Relaxed structures: Fd-3m ZnGa2O4(100) on I-42d CdSnAs2(100)

2 cells of ZnGa2O4(100) on 1 of CdSnAs2(100), with [011] along [010]; the film is strained by +4.0% and +1.9% in the plane and −3.5% along its normal. The learned potential PET-MAD placed the film on the substrate, for up to three pairs of terminations. DFT then relaxed up to 6 Å on each side of the interface, with the rest of the substrate held and the rest of the film rigid, and the same atoms of each slab alone.

The strained slab of Fd-3m ZnGa2O4(100) alone (36 Ga, 72 O and 18 Zn atoms), relaxed in r2SCAN+rVV10:
126
Lattice="6.1211 0 0 0 11.989 0 0 0 32" pbc="T T F"
O 3.854 4.71 6.675
O 3.854 10.705 6.675
O 1.706 1.376 6.973
O 1.706 7.37 6.974
Ga 2.825 0.039 7.088
Ga 2.825 6.033 7.088
Zn 4.192 3.585 8.121
Zn 4.192 9.58 8.12
Ga 1.126 1.533 8.766
Ga 1.125 7.527 8.767
O 6.022 0.015 8.937
O 5.907 3.083 8.947
O 6.022 6.01 8.937
O 5.907 9.077 8.947
O 2.474 3.121 9.041
O 2.574 5.925 9.01
O 2.474 9.116 9.041
O 2.574 11.919 9.01
Ga 1.135 4.614 9.188
Ga 1.135 10.608 9.188
Zn 4.343 5.99 9.967
Zn 4.343 11.985 9.967
O 1.148 1.681 10.852
O 1.148 7.676 10.852
O 4.222 1.658 11.015
Ga 2.672 2.964 10.973
Ga 5.75 2.956 10.974
O 1.13 4.311 11.047
O 4.237 4.302 11.021
O 4.222 7.652 11.015
Ga 2.672 8.959 10.973
Ga 5.75 8.951 10.974
O 1.13 10.305 11.047
O 4.237 10.297 11.021
Zn 1.156 0.055 11.994
Zn 1.156 6.05 11.994
O 2.857 2.982 12.921
O 5.577 2.982 12.92
O 2.857 8.976 12.921
O 5.577 8.976 12.92
Ga 4.217 1.483 12.977
Ga 4.217 4.481 12.976
O 2.857 5.979 13.032
O 5.577 5.979 13.032
Ga 4.217 7.478 12.977
Ga 4.217 10.475 12.976
O 2.857 11.974 13.032
O 5.577 11.973 13.032
Zn 1.156 2.982 13.964
Zn 1.156 8.976 13.964
O 4.217 1.316 14.932
O 4.217 4.647 14.932
O 4.217 7.31 14.932
O 4.217 10.642 14.932
O 1.157 1.315 15.036
O 1.156 4.649 15.036
Ga 2.687 5.978 14.984
Ga 5.746 5.978 14.984
O 1.157 7.31 15.036
O 1.156 10.643 15.036
Ga 2.687 11.973 14.984
Ga 5.746 11.973 14.984
Zn 4.217 2.982 16.003
Zn 4.217 8.976 16.003
O 2.516 5.979 16.936
O 5.918 5.979 16.936
O 2.516 11.974 16.936
O 5.918 11.973 16.936
Ga 1.156 1.484 16.991
O 2.517 2.982 17.047
O 5.918 2.982 17.047
Ga 1.157 4.481 16.993
Ga 1.156 7.478 16.991
O 2.517 8.976 17.047
O 5.918 8.976 17.047
Ga 1.157 10.475 16.993
Zn 4.217 5.979 17.98
Zn 4.217 11.974 17.98
O 1.156 1.65 18.947
O 1.156 4.313 18.948
O 1.156 7.645 18.947
O 1.156 10.307 18.948
Ga 2.686 2.981 18.999
Ga 5.747 2.981 18.999
Ga 2.686 8.976 18.999
Ga 5.747 8.976 18.999
O 4.217 1.651 19.051
O 4.217 4.312 19.051
O 4.217 7.646 19.051
O 4.217 10.307 19.051
Zn 1.083 5.979 20.014
Zn 1.083 11.973 20.014
O 2.871 3 20.945
O 2.858 5.945 20.933
O 2.871 8.995 20.945
O 2.858 11.94 20.933
Ga 4.224 1.466 20.999
O 5.563 2.986 20.957
Ga 4.239 4.479 21.005
Ga 4.224 7.46 20.999
O 5.563 8.981 20.957
Ga 4.239 10.473 21.005
O 5.543 5.97 21.134
O 5.543 11.964 21.134
Zn 1.147 3.11 21.962
Zn 1.147 9.104 21.962
Ga 2.557 5.95 22.801
Ga 2.557 11.945 22.801
O 4.067 1.271 22.928
O 4.067 7.266 22.928
O 1.234 1.385 22.954
O 4.112 4.625 23.041
O 1.124 4.744 23.045
O 1.234 7.379 22.954
O 4.112 10.62 23.041
O 1.124 10.738 23.045
Ga 5.703 5.962 23.196
Ga 5.703 11.956 23.196
Zn 3.63 2.937 23.907
Zn 3.63 8.931 23.907
Ga 1.107 1.657 24.868
Ga 1.107 7.652 24.868
O 5.828 0.609 24.976
O 5.828 6.603 24.976
O 2.491 2.58 25.341
O 2.491 8.575 25.341

The interface (32 As, 16 Cd, 36 Ga, 72 O, 16 Sn and 18 Zn atoms), relaxed in r2SCAN+rVV10:
190
Lattice="6.1211 0 0 0 11.989 0 0 0 57.6" pbc="T T F"
As 5.055 0.548 7.205
As 0.711 10.831 7.328
Sn 5.608 8.914 8.831
Sn 2.974 11.752 8.791
Cd 5.687 2.386 8.974
Cd 3.647 6.797 9.189
As 4.612 4.514 10.204
As 1.381 7.628 10.216
As 1.674 1.538 10.253
As 4.464 10.509 10.552
Cd 0.074 0.067 11.812
Sn 3.084 3.046 11.819
Sn 0.055 5.991 11.785
Cd 2.955 8.915 11.911
As 1.53 4.496 13.328
As 4.563 1.499 13.356
As 4.618 7.493 13.356
As 1.53 10.49 13.383
Sn 3.061 0 14.886
Cd 0 2.997 14.886
Cd 3.061 5.995 14.886
Sn 0 8.992 14.886
As 1.558 1.499 16.416
As 4.591 4.496 16.444
As 1.503 7.493 16.416
As 4.591 10.49 16.389
Cd 0 0 17.947
Sn 3.061 2.997 17.947
Sn 0 5.995 17.947
Cd 3.061 8.992 17.947
As 1.53 4.496 19.449
As 4.563 1.499 19.477
As 4.618 7.493 19.477
As 1.53 10.49 19.505
Sn 3.061 0 21.007
Cd 0 2.997 21.007
Cd 3.061 5.995 21.007
Sn 0 8.992 21.007
As 1.558 1.499 22.538
As 1.503 7.493 22.538
As 4.591 10.49 22.51
As 4.591 4.496 22.565
Cd 0 0 24.068
Sn 3.061 2.997 24.068
Sn 0 5.995 24.068
Cd 3.061 8.992 24.068
As 4.563 1.499 25.598
As 1.53 4.496 25.57
As 4.618 7.493 25.598
As 1.53 10.49 25.626
Sn 6.037 9.043 27.112
Sn 3.106 11.943 27.084
Cd 0.104 2.934 27.171
Cd 3.106 5.951 27.177
As 1.49 7.625 28.544
As 1.737 1.385 28.7
As 4.72 4.471 28.677
As 4.447 10.427 28.739
Cd 0.214 11.682 30.04
Sn 3.529 2.663 30.184
Sn 0.132 6.127 30.176
Cd 2.51 9.22 30.374
As 2.095 4.522 31.234
As 4.002 7.345 31.373
O 0.818 10.069 31.69
O 0.436 0.913 31.854
Ga 5.604 2.421 31.999
O 0.836 7.055 32.035
Ga 5.899 8.597 32.143
O 0.583 3.912 32.196
Zn 0.741 11.492 33.1
Zn 0.604 5.613 33.289
Ga 3.638 7.057 33.842
O 5.037 2.546 33.871
O 5.327 8.791 33.977
O 2.464 2.552 34.071
O 4.992 5.502 34.139
O 2.575 8.639 34.108
O 2.456 11.569 34.128
O 5.058 11.599 34.123
Ga 3.702 1.127 34.206
Ga 3.648 4.026 34.167
O 2.361 5.557 34.194
Ga 3.84 10.006 34.252
Zn 0.725 2.627 34.994
Zn 0.858 8.623 35.072
O 3.772 6.931 35.999
O 3.772 0.933 36.105
O 0.698 0.959 36.124
O 0.67 4.271 36.133
O 3.744 4.254 36.092
Ga 2.239 5.638 36.116
Ga 5.249 5.62 36.088
O 0.696 6.943 36.134
O 3.795 10.287 36.138
Ga 2.237 11.594 36.115
Ga 5.313 11.616 36.104
O 0.727 10.294 36.153
Zn 3.765 8.55 37.104
Zn 3.756 2.614 37.157
O 2.057 5.614 38.047
O 5.458 5.614 38.047
O 2.057 11.609 38.047
O 5.458 11.609 38.047
Ga 0.697 1.119 38.102
Ga 0.697 4.116 38.104
Ga 0.697 7.113 38.102
Ga 0.697 10.11 38.104
O 2.057 2.617 38.158
O 5.458 2.617 38.158
O 2.057 8.611 38.158
O 5.458 8.612 38.158
Zn 3.758 5.614 39.091
Zn 3.758 11.609 39.091
O 0.697 1.286 40.058
Ga 2.227 2.616 40.11
Ga 5.288 2.616 40.11
O 0.697 3.948 40.059
O 0.697 7.28 40.058
Ga 2.227 8.611 40.11
Ga 5.288 8.611 40.11
O 0.697 9.943 40.059
O 3.757 1.287 40.162
O 3.758 3.948 40.162
O 3.757 7.281 40.162
O 3.758 9.942 40.162
Zn 0.697 5.614 41.129
Zn 0.697 11.609 41.129
Ga 3.758 1.119 42.119
O 2.398 2.617 42.062
O 5.117 2.617 42.062
Ga 3.758 4.116 42.117
Ga 3.758 7.113 42.119
O 2.398 8.611 42.062
O 5.117 8.612 42.062
Ga 3.758 10.111 42.117
O 2.398 5.614 42.173
O 5.118 5.614 42.173
O 2.398 11.609 42.173
O 5.118 11.609 42.173
Zn 0.697 2.617 43.106
Zn 0.697 8.612 43.106
O 3.758 0.951 44.074
O 3.757 4.283 44.073
Ga 2.228 5.614 44.125
Ga 5.287 5.614 44.125
O 3.758 6.946 44.074
O 3.757 10.277 44.073
Ga 2.228 11.608 44.125
Ga 5.287 11.608 44.125
O 0.697 0.95 44.177
O 0.697 4.284 44.177
O 0.697 6.945 44.177
O 0.697 10.278 44.177
Zn 3.759 2.616 45.101
Zn 3.759 8.611 45.101
Ga 0.696 1.116 46.136
O 2.057 2.615 46.132
O 5.459 2.619 46.132
Ga 0.699 4.11 46.13
O 2.054 5.615 46.087
O 5.461 5.613 46.087
Ga 0.696 7.11 46.136
O 2.057 8.61 46.132
O 5.459 8.614 46.132
Ga 0.699 10.104 46.13
O 2.054 11.61 46.087
O 5.461 11.607 46.087
Zn 3.757 5.672 47.105
Zn 3.757 11.667 47.105
Ga 2.278 2.607 48.05
Ga 2.278 8.601 48.05
O 0.696 1.325 48.109
Ga 5.239 2.615 48.051
O 0.7 3.869 48.083
O 0.696 7.32 48.109
Ga 5.239 8.609 48.051
O 0.7 9.863 48.083
O 3.762 1.371 48.198
O 3.762 7.365 48.198
O 3.755 3.951 48.288
O 3.755 9.945 48.288
Zn 0.698 5.598 49.251
Zn 0.698 11.593 49.251
Ga 3.76 5.241 49.965
Ga 3.76 11.235 49.965
O 2.138 5.45 50.389
O 5.389 5.388 50.395
O 2.138 11.444 50.389
O 5.389 11.383 50.395

The strained slab of Fd-3m ZnGa2O4(100) alone (36 Ga, 72 O and 18 Zn atoms), relaxed in r2SCAN+rVV10:
126
Lattice="6.1211 0 0 0 11.989 0 0 0 32" pbc="T T F"
O 6.067 0.916 6.728
O 6.056 6.911 6.73
O 0.959 4.035 6.869
O 0.958 10.027 6.87
Ga 0.178 2.553 7.148
Ga 0.173 8.547 7.147
Zn 0.673 5.592 7.824
Zn 0.675 11.584 7.824
O 5.133 2.638 8.829
O 5.133 8.633 8.83
O 2.54 2.556 8.946
O 2.54 8.551 8.947
O 2.454 5.613 8.995
O 5.047 5.564 9.04
O 2.454 11.607 8.996
O 5.048 11.559 9.039
Ga 3.813 1.135 9.056
Ga 3.726 4.048 9.078
Ga 3.814 7.13 9.056
Ga 3.726 10.043 9.079
Zn 0.811 2.612 9.953
Zn 0.812 8.606 9.953
O 0.717 0.941 11.02
O 3.798 0.93 10.984
O 0.723 4.267 11.025
O 3.762 4.266 10.994
Ga 2.241 5.617 10.969
Ga 5.306 5.582 10.981
O 0.717 6.935 11.02
O 3.798 6.924 10.984
O 0.723 10.262 11.025
O 3.763 10.26 10.994
Ga 2.241 11.611 10.969
Ga 5.306 11.577 10.981
Zn 3.78 2.595 12.035
Zn 3.78 8.589 12.035
O 2.079 5.599 12.931
O 5.481 5.599 12.931
O 2.079 11.594 12.931
O 5.481 11.593 12.931
Ga 0.72 1.104 12.986
O 2.08 2.602 13.042
O 5.481 2.602 13.042
Ga 0.72 4.101 12.988
Ga 0.72 7.098 12.986
O 2.08 8.596 13.042
O 5.481 8.597 13.042
Ga 0.72 10.095 12.988
Zn 3.78 5.599 13.975
Zn 3.78 11.594 13.975
O 0.719 1.27 14.943
O 0.72 3.933 14.943
O 0.719 7.265 14.943
O 0.72 9.928 14.943
O 3.78 1.272 15.046
Ga 2.249 2.601 14.994
Ga 5.31 2.601 14.994
O 3.78 3.933 15.047
O 3.78 7.266 15.046
Ga 2.249 8.596 14.994
Ga 5.31 8.596 14.994
O 3.78 9.927 15.047
Zn 0.719 5.599 16.014
Zn 0.719 11.594 16.014
O 2.42 2.602 16.946
O 5.14 2.602 16.946
O 2.42 8.596 16.946
O 5.14 8.596 16.946
Ga 3.78 1.103 17.003
Ga 3.78 4.101 17.001
Ga 3.78 7.098 17.003
Ga 3.78 10.095 17.001
O 2.42 5.599 17.057
O 5.14 5.599 17.058
O 2.42 11.594 17.057
O 5.14 11.594 17.058
Zn 0.719 2.602 17.99
Zn 0.719 8.597 17.99
O 3.78 0.936 18.958
O 3.78 4.268 18.958
Ga 2.25 5.598 19.009
Ga 5.31 5.598 19.009
O 3.78 6.93 18.958
O 3.78 10.262 18.958
Ga 2.25 11.593 19.009
Ga 5.31 11.593 19.009
O 0.72 0.935 19.062
O 0.719 4.269 19.061
O 0.72 6.93 19.062
O 0.719 10.263 19.061
Zn 3.781 2.601 19.985
Zn 3.781 8.596 19.985
Ga 0.718 1.101 21.021
O 2.08 2.6 21.016
O 5.481 2.604 21.017
Ga 0.722 4.095 21.015
O 2.076 5.6 20.971
O 5.484 5.598 20.971
Ga 0.718 7.095 21.021
O 2.08 8.595 21.016
O 5.481 8.598 21.017
Ga 0.722 10.089 21.015
O 2.076 11.594 20.971
O 5.484 11.592 20.971
Zn 3.78 5.657 21.989
Zn 3.78 11.652 21.989
Ga 2.3 2.592 22.934
Ga 5.261 2.599 22.936
Ga 2.3 8.586 22.934
Ga 5.261 8.594 22.936
O 0.718 1.31 22.994
O 0.722 3.853 22.967
O 0.718 7.305 22.994
O 0.722 9.848 22.967
O 3.785 1.355 23.082
O 3.785 7.35 23.082
O 3.777 3.936 23.172
O 3.777 9.93 23.172
Zn 0.72 5.583 24.135
Zn 0.72 11.578 24.135
Ga 3.783 5.226 24.85
Ga 3.783 11.22 24.85
O 2.16 5.435 25.273
O 5.411 5.373 25.28
O 2.16 11.429 25.273
O 5.411 11.368 25.28
